Relaxed crystal structures

POCl2F (C2/m), relaxed in r2SCAN+rVV10:
{"group": "C2/m", "cell": {"a": 10.053, "b": 6.613, "c": 6.525, "beta": 82.91}, "sites": [["P", "4i", 0.321, 0, 0.163], ["O", "4i", 0.3377, 0, -0.0614], ["F", "4i", 0.1728, 0, 0.2621], ["Cl", "8j", 0.3938, 0.2387, 0.2943]]}

POCl2F (Cmc21), relaxed in r2SCAN+rVV10:
{"group": "Cmc2_1", "cell": {"a": 8.376, "b": 7.991, "c": 6.524}, "sites": [["P", "4a", 0, 0.7561, 0.5], ["O", "4a", 0, 0.5915, 0.5951], ["F", "4a", 0, 0.7554, 0.2634], ["Cl", "8b", 0.1903, 0.8957, 0.5598]]}

POCl2F (P21/c), relaxed in r2SCAN+rVV10:
{"group": "P2_1/c", "cell": {"a": 8.46, "b": 5.532, "c": 8.889, "beta": 94.01}, "sites": [["P", "4e", 0.2282, 0.3621, 0.7952], ["O", "4e", 0.2202, 0.4505, 0.6408], ["F", "4e", 0.1003, 0.1728, 0.8255], ["Cl", "4e", 0.1984, 0.6116, 0.9505], ["Cl", "4e", 0.4283, 0.1918, 0.8586]]}

POCl2F (Pnma), relaxed in r2SCAN+rVV10:
{"group": "Pnma", "cell": {"a": 7.857, "b": 8.935, "c": 6.057}, "sites": [["P", "4c", 0.8559, 0.25, 0.4042], ["O", "4c", 0.7113, 0.25, 0.554], ["F", "4c", 1.0314, 0.25, 0.5189], ["Cl", "8d", 0.8718, 0.071, 0.2119]]}

PSCl2F (Pnma), relaxed in r2SCAN+rVV10:
{"group": "Pnma", "cell": {"a": 8.811, "b": 9.266, "c": 6.028}, "sites": [["P", "4c", 0.8356, 0.25, 0.3629], ["S", "4c", 0.9737, 0.25, 0.6012], ["F", "4c", 0.6645, 0.25, 0.432], ["Cl", "8d", 0.8378, 0.0802, 0.1575]]}

PSCl2F (Pnma), relaxed in r2SCAN+rVV10:
{"group": "Pnma", "cell": {"a": 8.467, "b": 9.329, "c": 6.452}, "sites": [["P", "4c", 0.9284, 0.25, 0.4055], ["S", "4c", 0.7937, 0.25, 0.6384], ["F", "4c", 0.1086, 0.25, 0.4549], ["Cl", "8d", 0.9166, 0.0802, 0.2164]]}
